Relaxed structures: amorphous SiO2/HfO2 with an oxide layer of 75% Yb and 25% P

Each slab has the added oxide between SiO2 below and HfO2 above. Learned potentials melted, quenched and relaxed it. DFT then relaxed only its middle, for up to 12 steps.

A slab (Hf24O110P2Si24Yb6), relaxed in r2SCAN:
166
Lattice="10.5 0 0 0 10.5 0 0 0 29" pbc="T T F"
O 2.104 0.169 5.137
O 1.002 2.716 5.075
O 2.278 7.878 5.096
O 9.487 4.816 5.192
O 1.642 5.239 5.203
O 3.65 2.209 5.34
O 10.461 9.365 5.399
Si 0.465 4.179 5.617
Si 2.14 1.703 5.689
Si 1.547 9.244 5.678
O 7.857 9.764 5.745
O 6.905 5.936 5.84
O 4.192 6.049 5.782
Si 2.596 6.413 5.801
O 9.032 7.354 5.782
O 5.622 3.816 5.939
O 6.033 1.217 6.111
Si 8.516 5.862 6.053
Si 9.152 8.893 6.211
Si 4.952 2.414 6.287
Si 5.515 5.344 6.454
Si 6.982 0.121 6.814
O 0.287 3.91 7.207
O 2.01 1.713 7.325
O 1.738 9.137 7.282
O 2.138 6.531 7.356
O 8.753 5.523 7.617
O 6.092 9.52 7.644
O 8.085 0.843 7.797
O 4.447 2.524 7.838
O 9.304 9.105 7.846
O 5.449 5.414 8.09
O 3.814 0.083 8.205
Si 2.284 7.912 8.179
Si 9.769 4.477 8.307
Si 3.244 1.565 8.368
O 3.886 8.082 8.427
Si 4.805 9.402 8.614
Si 8.94 10.357 8.78
O 9.181 3.277 9.248
O 0.063 5.413 9.366
O 10.198 0.55 9.547
Si 5.894 5.495 9.644
O 1.524 8.07 9.586
O 2.857 2.033 9.834
O 7.196 4.582 9.842
O 7.981 9.827 10.05
O 7.181 1.832 10.13
O 6.165 6.977 10.159
O 5.128 9.647 10.188
Si 7.958 3.291 10.365
O 4.779 4.637 10.481
O 2.326 5.436 10.609
Si 0.714 5.438 10.816
Si 7.613 0.593 11.049
Si 10.487 0.492 11.167
Si 1.18 8.156 11.157
Si 2.742 1.876 11.425
Si 3.553 4.83 11.461
O 0.286 6.862 11.524
O 0.343 9.47 11.527
O 1.188 1.447 11.669
Si 4.924 10.094 11.732
O 0.384 4.281 11.85
Yb 7.074 7.883 11.815
O 3.722 0.645 11.873
O 9.028 0.808 11.883
O 8.157 3.236 11.948
O 2.523 8.188 12.036
O 6.444 0.141 12.081
O 3.107 3.338 12.095
O 4.937 8.621 12.542
O 3.921 5.975 12.581
O 7.177 6.173 12.782
Si 3.679 7.55 12.957
O 8.243 8.808 13.429
Hf 0.45 3.951 13.786
Yb 8.253 2.385 13.863
O 10.448 2.139 14.163
O 9.152 4.409 14.191
O 4.863 1.143 14.364
Hf 7.467 5.518 14.545
O 3.38 7.627 14.515
O 2.36 0.635 14.744
P 8.643 9.332 14.796
O 8.68 0.387 14.855
O 6.746 3.676 14.883
O 10.126 8.946 15.149
O 1.334 4.959 15.218
P 3.686 1.207 15.262
O 5.936 6.562 15.472
Yb 0.435 0.611 15.628
O 3.401 2.726 15.663
O 7.676 8.851 15.879
O 8.671 6.387 16.003
Yb 0.311 6.882 16.32
Hf 4.009 6.965 16.283
Yb 5.354 3.69 16.464
O 3.977 0.484 16.628
O 3.671 5.09 16.791
O 0.494 2.397 17.006
Hf 1.953 3.864 16.991
Hf 7.207 7.278 17.103
O 2.269 7.7 17.179
O 5.198 7.989 17.515
O 1.28 0.057 17.63
O 6.381 5.277 17.567
O 0.748 5.265 17.713
O 5.859 2.056 17.827
O 10.191 8.316 17.872
O 2.905 2.586 18.363
Hf 4.148 1.103 18.472
O 8.846 1.132 18.731
O 7.368 8.756 18.658
Hf 1.632 8.947 18.668
Hf 0.249 1.511 18.865
O 8.331 6.502 19.017
O 3.539 9.645 19.058
O 8.217 3.743 19.274
Hf 5.452 8.729 19.341
Hf 7.186 1.959 19.405
Yb 10.034 5.071 19.392
Hf 6.745 5.125 19.485
Hf 9.202 8.389 19.547
O 5.77 0.244 19.806
O 0.383 3.205 19.899
O 0.253 10.091 19.895
O 5.765 3.439 19.985
O 5.655 6.863 19.981
O 0.247 7.093 19.998
O 1.855 1.666 21.579
O 7.102 1.662 21.567
O 1.858 5.164 21.586
O 7.105 5.169 21.57
O 1.855 8.659 21.579
O 7.103 8.661 21.574
O 4.575 1.655 21.767
O 9.83 1.665 21.769
O 4.58 5.158 21.776
O 9.832 5.161 21.773
O 4.579 8.655 21.773
O 9.83 8.663 21.767
Hf 0.448 3.413 22.067
Hf 5.691 3.407 22.051
Hf 0.449 6.912 22.064
Hf 5.697 6.908 22.061
Hf 0.446 10.412 22.059
Hf 5.693 10.407 22.056
Hf 3.111 1.654 23.164
Hf 8.358 1.661 23.153
Hf 3.114 5.155 23.169
Hf 8.358 5.161 23.156
Hf 3.111 8.653 23.164
Hf 8.361 8.662 23.156
O 1.819 3.406 23.542
O 7.066 3.414 23.518
O 1.819 6.914 23.541
O 7.068 6.913 23.535
O 1.819 10.411 23.53
O 7.067 10.418 23.525
O 4.263 3.401 23.586
O 9.506 3.41 23.588
O 4.262 6.903 23.591
O 9.508 6.914 23.582
O 4.262 10.404 23.589
O 9.508 10.412 23.582

A slab (Hf24O110P2Si24Yb6), relaxed in r2SCAN:
166
Lattice="10.5 0 0 0 10.5 0 0 0 30" pbc="T T F"
O 3.56 4.599 5.485
O 1.228 3.155 5.688
O 6.222 5.467 5.739
O 5.62 2.829 5.811
O 1.014 5.761 5.838
O 0.452 0.403 6.082
Si 5.069 4.354 6.131
Si 2.032 4.522 6.136
O 6.392 0.08 6.196
O 8.871 6.285 6.152
O 6.923 8.059 6.26
O 0.21 8.219 6.342
Si 7.275 6.494 6.494
Si 0.953 1.858 6.649
Si 10.4 6.647 6.639
Si 6.131 1.59 6.763
Si 10.399 9.663 7.015
Si 7.186 9.444 7.075
O 8.786 9.761 7.185
O 2.431 1.623 7.258
O 7.603 1.926 7.322
O 10.278 2.245 7.703
O 4.848 4.446 7.738
O 2.263 4.556 7.748
O 5.017 1.381 7.916
O 8.531 4.134 8.078
O 7.056 6.276 8.085
Si 8.781 2.547 8.21
O 0.083 6.417 8.249
Si 3.51 1.493 8.45
O 0.661 9.747 8.46
O 6.623 9.384 8.61
Si 3.548 4.322 8.707
Si 7.683 5.137 9.016
O 3.064 0.186 9.259
O 3.448 2.837 9.355
Si 1.576 10.261 9.708
O 8.609 2.131 9.753
Si 10.108 6.66 9.759
O 6.759 4.032 9.875
O 3.296 5.212 9.995
O 9.555 8.174 9.996
O 8.798 5.733 10.052
Si 6.333 10.117 10.082
O 6.24 1.266 10.247
Si 7.229 2.564 10.527
O 0.942 6.432 10.605
O 0.785 0.762 10.715
O 4.969 9.446 10.696
O 7.635 9.781 10.989
Si 2.446 6.012 11.136
O 3.468 7.279 11.135
O 2.102 9.36 11.1
Si 8.855 8.781 11.332
Si 3.731 8.781 11.565
O 7.574 2.765 12.081
O 8.152 7.591 12.138
O 10.037 9.521 12.146
Si 0.923 10.335 12.106
O 2.129 5.366 12.55
O 7.482 5.223 13.009
O 3.995 8.933 13.106
O 1.622 0.238 13.424
Si 7.876 3.691 13.384
Si 8.146 6.64 13.459
O 9.399 3.717 14.027
Yb 0.808 5.023 14.125
O 9.629 6.469 14.075
Yb 5.881 9.123 14.146
O 4.778 0.619 14.331
O 7.345 7.455 14.594
O 7.089 3.061 14.655
O 7.285 0.159 14.797
O 9.425 9.311 14.767
O 1.98 3.581 15.015
Yb 2.914 10.499 15.178
O 9.462 1.259 15.408
P 8.693 10.452 15.43
Hf 5.726 1.612 15.749
O 5.319 8.476 15.945
Hf 8.73 3.151 16.038
O 0.821 6.566 16.003
Yb 9.193 7.545 15.997
O 2.636 8.411 15.978
O 4.789 3.24 16.244
Si 1.569 2.941 16.413
O 1.616 1.319 16.451
O 8.254 5.107 16.655
O 0.09 3.656 16.767
P 1.548 7.726 16.752
O 4.457 0.42 16.851
O 7.448 1.909 16.928
O 4.297 6.123 16.898
O 8.418 9.912 16.883
O 0.465 8.785 17.045
Si 4.977 7.558 17.17
O 2.384 3.679 17.694
Hf 4.347 4.353 17.695
O 1.957 7.02 18.09
O 6.315 7.168 18.116
O 9.448 6.925 18.284
O 4.164 8.404 18.343
Yb 0.574 0.118 18.399
O 9.569 1.662 18.423
Yb 0.525 5.233 18.465
Hf 7.739 5.67 18.488
Hf 7.762 0.577 18.553
O 5.833 1.578 18.644
O 2.567 0.864 18.848
O 6.226 4.355 18.761
Hf 4.443 0.075 18.851
O 6.38 9.715 19.241
O 9.058 4.44 19.323
O 9.098 9.743 19.405
O 4.011 3.763 19.682
O 1.044 9.044 19.788
O 0.948 3.79 19.932
Hf 2.468 2.477 20.025
Hf 2.65 7.882 20.014
Hf 5.779 7.988 20.048
Hf 9.74 8.006 20.016
Hf 9.695 2.716 20.097
Hf 5.814 2.841 20.097
O 7.752 1.789 20.399
O 7.706 6.92 20.387
O 0.8 6.6 20.465
O 4.279 6.626 20.486
O 4.096 9.251 20.509
O 0.699 1.355 20.552
O 4.318 1.45 20.591
O 6.01 2.596 22.147
O 2.523 7.841 22.143
O 6.017 7.845 22.143
O 9.509 7.846 22.15
O 2.507 2.592 22.15
O 9.501 2.599 22.151
O 2.512 0.066 22.339
O 6.016 0.069 22.338
O 9.514 0.068 22.341
O 2.516 5.314 22.343
O 6.016 5.316 22.345
O 9.515 5.32 22.353
Hf 0.763 1.182 22.632
Hf 4.264 1.183 22.628
Hf 7.764 1.188 22.63
Hf 0.768 6.429 22.633
Hf 4.267 6.432 22.629
Hf 7.764 6.435 22.635
Hf 2.513 3.846 23.735
Hf 6.012 3.846 23.735
Hf 9.511 3.847 23.74
Hf 2.518 9.094 23.728
Hf 6.017 9.097 23.727
Hf 9.515 9.099 23.733
O 0.757 2.55 24.106
O 4.263 2.552 24.102
O 7.757 2.554 24.108
O 0.772 7.8 24.099
O 4.271 7.803 24.101
O 7.761 7.805 24.107
O 0.767 4.992 24.165
O 4.261 4.995 24.161
O 7.762 4.997 24.165
O 0.765 10.241 24.158
O 4.265 10.245 24.153
O 7.767 10.248 24.155

A slab (Hf24O110P2Si24Yb6), relaxed in r2SCAN:
166
Lattice="10.5 0 0 0 10.5 0 0 0 29" pbc="T T F"
O 8.038 7.598 5.13
O 1.297 8.131 5.216
O 9.515 9.741 5.153
O 1.614 5.299 5.333
O 1.598 0.231 5.38
O 8.597 4.931 5.516
O 2.584 2.646 5.63
O 6.602 9.758 5.609
Si 0.568 9.525 5.714
Si 8.099 9.102 5.76
O 4.185 0.449 6.091
O 0.085 3.268 6.128
Si 1.607 3.85 6.138
Si 8.619 6.443 6.094
Si 1.216 6.733 6.057
Si 2.69 1.112 6.213
O 10.165 6.702 6.496
Si 9.147 3.828 6.592
Si 5.559 10.349 6.749
O 7.977 2.748 6.758
O 0.426 9.484 7.34
O 2.138 6.81 7.392
O 8.351 9.051 7.372
O 6.371 1.012 7.496
O 7.773 6.522 7.467
O 2.039 4.202 7.656
O 2.243 1.185 7.782
O 9.152 0.88 7.958
Si 7.746 1.691 7.953
O 5.19 9.317 7.981
O 9.245 4.48 8.1
Si 9.56 9.828 8.128
Si 2.451 5.575 8.404
Si 8.066 5.465 8.648
O 4.051 5.562 8.65
O 4.326 2.976 8.725
O 6.657 4.666 8.727
Si 3.287 1.708 9.029
Si 5.066 4.396 9.155
O 7.532 2.164 9.513
O 4.286 0.56 9.552
O 9.71 9.405 9.626
Si 5.235 9.731 9.571
O 1.673 5.557 9.806
O 6.782 10.226 10.021
O 8.409 6.046 10.117
O 2.318 1.952 10.324
O 4.721 8.621 10.57
Si 7.409 1.059 10.706
O 4.944 4.488 10.769
O 0.139 7.305 10.86
Si 9.853 8.675 11.018
Si 1.143 6.1 11.21
O 8.885 1.004 11.444
Si 7.976 6.716 11.539
O 8.353 8.297 11.546
O 6.442 6.386 11.795
Si 2.568 1.418 11.852
O 6.335 1.408 11.891
O 0.168 9.681 11.969
O 0.357 4.914 12.068
Si 5.453 5.163 12.142
O 2.265 6.702 12.17
O 2.906 10.413 12.173
Si 10.163 0.649 12.43
O 3.817 2.351 12.434
Yb 3.713 8.516 12.421
O 0.992 1.69 12.553
Si 5.396 2.383 12.828
O 6.136 3.854 12.864
O 8.739 6.169 12.867
O 4.387 5.763 13.149
Si 9.893 5.205 13.387
O 5.263 8.866 13.82
O 9.591 0.496 13.906
O 9.266 3.862 14.079
Hf 2.663 5.89 14.135
O 5.728 1.838 14.299
Yb 6.594 10.366 14.299
O 0.548 5.687 14.492
O 2.867 7.822 14.472
Yb 0.721 3.092 14.727
O 2.693 3.754 14.672
Yb 7.369 3.18 15.408
O 8.037 8.945 15.379
O 7.862 1.167 15.711
O 6.466 6.991 15.697
Yb 4.492 8.005 15.743
O 5.74 4.387 15.818
O 8.939 6.588 15.837
Hf 9.516 0.114 15.881
O 0.448 1.531 16.014
O 3.495 5.799 15.987
P 7.818 7.601 16.076
O 5.463 10.014 16.086
Hf 3.942 3.814 16.295
O 10.45 8.898 16.479
O 0.391 4.123 16.697
Hf 0.161 6.058 16.85
O 5.043 1.839 16.952
P 5.469 0.441 17.33
O 7.69 3.978 17.469
Yb 6.157 5.645 17.572
O 7.665 7.746 17.618
O 2.57 3.078 17.674
Hf 0.759 2.228 17.936
O 1.566 7.313 17.858
O 6.846 0.342 17.984
O 1.809 0.366 18.038
O 9.696 0.503 18.032
O 4.588 7.267 18.07
Hf 0.697 9.229 18.243
O 4.594 4.503 18.254
O 4.492 10.181 18.251
O 9.669 6.098 18.526
O 10.037 3.126 19.136
Hf 3.052 7.157 19.238
Hf 8.268 3.755 19.332
Hf 8.209 0.16 19.412
Hf 3.217 0.493 19.524
Hf 3.381 3.586 19.491
Hf 8.44 7.358 19.496
O 9.727 8.926 19.538
O 4.459 1.981 19.778
O 7.27 5.6 19.8
O 2.246 8.989 19.834
O 7.506 2.005 19.942
O 1.871 2.065 19.924
O 2.348 5.426 19.899
O 7.215 8.985 19.984
O 3.219 0.261 21.564
O 8.47 0.261 21.568
O 3.217 3.761 21.566
O 8.469 3.761 21.57
O 3.22 7.261 21.562
O 8.471 7.26 21.568
O 0.691 0.261 21.756
O 5.942 0.261 21.76
O 0.69 3.762 21.76
O 5.939 3.759 21.76
O 0.691 7.262 21.759
O 5.944 7.26 21.759
Hf 1.805 2.012 22.047
Hf 1.805 5.513 22.046
Hf 1.807 9.011 22.045
Hf 7.058 9.011 22.05
Hf 7.057 2.011 22.052
Hf 7.056 5.509 22.05
Hf 4.47 0.259 23.15
Hf 4.47 7.26 23.147
Hf 9.722 0.26 23.151
Hf 4.468 3.759 23.15
Hf 9.72 3.76 23.154
Hf 9.72 7.261 23.152
O 3.174 2.013 23.522
O 8.426 2.013 23.527
O 3.173 5.515 23.521
O 8.424 5.512 23.526
O 3.175 9.014 23.519
O 8.425 9.013 23.525
O 0.368 2.009 23.574
O 5.616 2.01 23.577
O 0.367 5.511 23.575
O 5.614 5.509 23.572
O 0.368 9.011 23.573
O 5.616 9.009 23.573

A slab (Hf24O110P2Si24Yb6), relaxed in r2SCAN:
166
Lattice="10.5 0 0 0 10.5 0 0 0 29" pbc="T T F"
O 3.55 8.438 5.114
O 6.117 7.909 5.176
O 8.722 7.001 5.347
O 0.806 8.001 5.309
O 2.307 5.9 5.556
Si 2.321 7.546 5.737
O 5.354 0.035 5.774
O 6.654 5.325 5.817
Si 4.986 8.916 5.801
Si 7.18 6.887 5.907
O 6.625 2.439 6.178
Si 10.06 7.42 6.213
O 7.717 10.283 6.642
Si 6.469 0.862 6.698
O 0.992 3.598 6.75
Si 6.401 3.985 6.759
Si 1.484 5.181 6.804
O 0.138 6.085 6.974
O 4.889 4.062 7.329
O 9.618 8.591 7.265
O 7.299 7.582 7.392
O 2.421 7.739 7.351
O 4.834 8.659 7.407
Si 8.091 9.01 7.629
O 7.447 4.266 7.958
O 2.571 5.163 8.03
Si 1.266 2.675 8.084
O 0.709 1.144 8.197
Si 3.432 8.661 8.201
O 2.777 10.134 8.194
O 6.251 1.048 8.323
O 2.889 2.609 8.275
Si 3.678 4.028 8.396
O 7.719 9.521 9.128
Si 1.548 0.087 9.179
O 0.61 3.668 9.22
Si 7.836 4.611 9.49
O 9.177 5.479 9.547
Si 6.723 0.212 9.651
O 0.923 6.517 9.674
O 3.67 8.107 9.67
O 0.781 9.247 9.738
O 4.312 4.102 9.841
Si 0.193 5.055 9.999
O 6.581 5.441 10.154
O 8.188 3.302 10.343
O 5.401 10.161 10.441
O 2.102 0.869 10.519
Si 0.725 7.836 10.593
O 7.41 1.026 10.833
Si 5.183 5.021 10.817
Si 3.554 7.635 11.193
O 4.167 6.171 11.284
O 0.471 4.754 11.531
O 9.884 7.699 11.494
Si 8.195 2.238 11.571
O 2.012 7.817 11.639
Si 2.526 1.336 12.005
O 9.636 1.596 11.986
Si 5.068 9.999 12.018
O 3.037 2.893 12.126
O 5.41 4.147 12.149
O 4.504 8.481 12.194
O 3.86 0.508 12.516
O 7.646 2.924 12.902
Si 4.184 3.61 13.043
Si 9.353 7.23 12.969
O 1.375 1.235 13.114
O 7.911 6.4 13.117
O 6.204 10.123 13.142
Yb 1.254 4.723 13.416
Si 10.322 1.699 13.473
O 3.401 4.78 13.85
O 10.42 6.296 13.752
O 8.956 8.6 13.752
O 10.269 3.279 13.953
Yb 6.827 8.185 14.082
Yb 8.271 4.44 14.176
O 4.87 2.839 14.281
O 9.813 0.759 14.652
Yb 5.081 0.789 14.875
O 5.137 6.685 15.059
O 5.085 9.119 15.244
Yb 9.573 9.472 15.637
Yb 4.668 4.532 15.661
O 1.342 5.231 15.709
O 3.022 7.905 15.85
O 6.811 1.161 15.946
O 6.781 4.424 15.89
O 9.249 5.464 15.875
P 4.529 7.853 15.865
O 3.308 1.184 16.031
O 0.317 7.627 16.047
O 7.59 8.445 16.029
P 0.117 6.081 16.08
O 0.8 10.036 17.237
O 5.118 7.701 17.317
O 3.695 3.66 17.413
Hf 2.213 1.057 17.566
O 8.839 2.931 17.648
Hf 1.921 8.255 17.615
Hf 7.548 1.248 17.688
O 1.134 2.835 17.749
O 0.261 5.914 17.657
O 8.732 9.981 17.674
Hf 7.494 4.527 17.78
O 2.903 6.435 17.915
O 3.216 9.751 17.86
O 8.059 6.502 18.019
Hf 7.23 8.415 18.007
Hf 1.916 4.658 18.08
O 6.228 10.291 18.331
O 6.385 2.717 18.441
O 5.712 5.08 18.658
Hf 4.625 3.194 19.138
O 0.502 8.116 19.081
Hf 4.493 6.584 19.206
Hf 10.043 9.974 19.236
O 3.684 1.331 19.341
Hf 10.118 2.815 19.257
Hf 9.66 6.437 19.3
Hf 4.587 9.772 19.291
O 0.733 1.053 19.435
O 0.61 4.615 19.613
O 5.826 8.09 19.564
O 8.656 1.18 19.683
O 8.557 4.639 19.678
O 3.323 4.706 19.737
O 3.238 8.2 19.745
O 8.576 8.292 19.704
O 4.478 2.961 21.346
O 9.727 2.958 21.344
O 4.479 6.449 21.344
O 9.727 6.455 21.344
O 4.481 9.95 21.34
O 9.733 9.952 21.344
O 1.948 2.953 21.535
O 7.198 2.955 21.538
O 1.949 6.452 21.535
O 7.199 6.453 21.541
O 1.953 9.953 21.542
O 7.204 9.951 21.533
Hf 3.065 1.205 21.825
Hf 8.316 1.205 21.82
Hf 3.068 4.704 21.827
Hf 8.317 4.704 21.827
Hf 3.068 8.202 21.822
Hf 8.319 8.202 21.826
Hf 0.479 2.953 22.929
Hf 5.73 2.953 22.931
Hf 0.481 6.452 22.93
Hf 5.73 6.451 22.932
Hf 0.48 9.952 22.931
Hf 5.733 9.95 22.924
O 4.433 1.206 23.296
O 6.875 1.2 23.346
O 9.681 1.207 23.297
O 4.434 4.71 23.305
O 9.685 4.71 23.302
O 4.437 8.204 23.295
O 9.687 8.205 23.301
O 1.624 1.205 23.354
O 1.628 4.701 23.352
O 6.878 4.7 23.356
O 1.63 8.2 23.352
O 6.88 8.205 23.353

A slab (Hf24O110P2Si24Yb6), relaxed in r2SCAN:
166
Lattice="10.5 0 0 0 10.5 0 0 0 29" pbc="T T F"
O 10.174 3.996 5.053
O 0.719 6.55 5.121
O 10.313 9.225 5.214
O 9.475 1.37 5.444
O 7.575 3.194 5.355
O 2.319 4.42 5.432
O 6.128 1.006 5.531
O 4.923 3.544 5.706
Si 0.816 5 5.685
Si 9.132 2.937 5.762
Si 0.765 8.012 5.825
O 2.261 8.677 5.885
Si 6.217 2.586 6.032
O 4.152 6.164 5.974
Si 10.264 0.127 6.098
O 5.412 8.695 6.108
Si 3.755 4.588 6.204
O 3.888 0.28 6.284
O 1.303 0.606 6.314
Si 5.433 10.312 6.425
Si 2.505 10.096 6.687
Si 4.936 7.294 6.85
O 0.504 5.069 7.283
O 6.242 6.45 7.297
O 9.269 3.171 7.366
O 0.287 7.834 7.369
O 9.679 10.195 7.561
O 6.409 2.52 7.657
O 8.171 8.088 7.719
O 3.454 4.271 7.768
O 6.099 10.469 7.908
Si 9.619 8.668 8.119
Si 9.75 4.507 8.151
O 4.032 7.667 8.154
O 8.523 5.543 8.277
Si 7.463 6.754 8.29
O 2.544 9.824 8.279
Si 6.594 1.3 8.719
Si 2.212 3.936 8.98
Si 3.107 8.532 9.135
O 0.507 3.924 9.209
O 7.937 1.272 9.543
O 2.73 2.416 9.452
O 1.854 7.62 9.531
O 9.838 8.428 9.7
O 5.358 1.537 9.798
O 6.929 7.151 9.767
O 2.736 4.974 10.101
Si 3.968 1.994 10.434
O 5.355 5.296 10.546
O 3.926 8.89 10.528
Si 0.581 7.809 10.552
O 10.238 1.034 10.667
Si 8.732 1.401 10.963
Si 3.944 4.795 11.141
Si 6.544 6.282 11.085
O 7.923 5.41 11.274
O 3.426 0.728 11.377
O 0.488 6.493 11.44
O 4.146 3.212 11.474
O 8.497 2.892 11.593
O 1.126 8.898 11.659
Yb 1.223 0.484 11.894
Si 4.159 9.778 11.887
O 8.087 0.401 12.07
Si 8.24 4.277 12.342
O 5.71 9.91 12.276
O 3.56 5.589 12.484
O 6.089 6.884 12.495
Yb 2.017 7.125 12.811
Si 6.846 0.253 13.102
O 0.667 2.18 13.19
O 9.58 4.673 13.218
O 3.295 9.367 13.208
O 6.092 1.699 13.324
O 6.884 4.216 13.336
Yb 5.087 5.882 14.06
O 0.921 10.409 14.101
Si 6.273 2.973 14.272
O 0.629 6.399 14.335
P 0.763 1.4 14.463
P 9.878 5.534 14.483
O 7.352 10.297 14.547
O 3.349 6.991 14.585
O 4.797 3.512 14.749
O 8.589 6.216 14.883
O 2.175 1.649 15.124
Yb 2.872 9.942 15.324
O 10.211 1.637 15.506
O 7.348 2.826 15.466
O 10.14 4.526 15.626
Yb 8.349 0.82 16.092
Hf 3.425 2.842 16.17
O 2.47 4.659 16.228
O 5.848 5.54 16.24
Hf 2.379 6.886 16.274
O 1.188 8.568 16.354
Yb 8.004 4.768 16.516
O 4.197 0.957 16.626
O 3.783 8.573 16.65
Hf 0.682 4.226 17.479
O 0.858 6.281 17.538
O 9.008 9.818 17.621
O 8.777 6.629 17.702
O 7.346 1.494 17.817
O 1.946 2.654 17.771
O 9.347 3.482 17.818
Hf 10.195 8.131 17.786
O 4.521 3.23 17.913
O 3.49 6.495 17.977
Hf 5.147 5.19 18.056
Hf 5.346 1.282 18.433
Hf 4.702 8.331 18.377
O 6.961 4.521 18.557
O 5.975 9.826 18.633
O 6.023 6.909 18.843
Hf 8.121 2.946 19.423
O 1.421 4.645 19.384
O 0.843 8.062 19.363
Hf 7.936 10.326 19.379
Hf 2.891 3.17 19.509
Hf 7.908 6.433 19.478
Hf 2.117 6.617 19.578
O 3.881 1.444 19.832
O 8.669 8.331 19.796
O 9.214 1.292 19.916
O 4.003 4.811 19.916
O 3.618 8.149 19.939
O 6.601 1.535 20.002
O 8.972 4.817 20.041
O 2.616 3.071 21.584
O 7.866 3.074 21.589
O 2.607 6.557 21.587
O 7.857 6.558 21.589
O 2.614 10.061 21.586
O 7.866 10.061 21.587
O 5.141 3.067 21.781
O 10.39 3.063 21.779
O 5.133 6.566 21.788
O 10.384 6.56 21.783
O 5.136 10.062 21.782
O 10.39 10.058 21.775
Hf 4.026 1.316 22.07
Hf 9.277 1.31 22.069
Hf 4.02 4.814 22.074
Hf 9.267 4.81 22.075
Hf 4.02 8.313 22.074
Hf 9.272 8.309 22.071
Hf 1.357 3.062 23.167
Hf 6.608 3.066 23.171
Hf 1.352 6.558 23.171
Hf 6.604 6.563 23.174
Hf 1.356 10.058 23.167
Hf 6.606 10.063 23.169
O 2.648 1.315 23.535
O 7.899 1.315 23.536
O 2.644 4.812 23.545
O 7.894 4.814 23.55
O 2.644 8.311 23.542
O 7.896 8.311 23.54
O 0.209 1.308 23.594
O 5.46 1.314 23.597
O 0.202 4.81 23.601
O 5.453 4.814 23.603
O 0.205 8.311 23.599
O 5.455 8.318 23.604
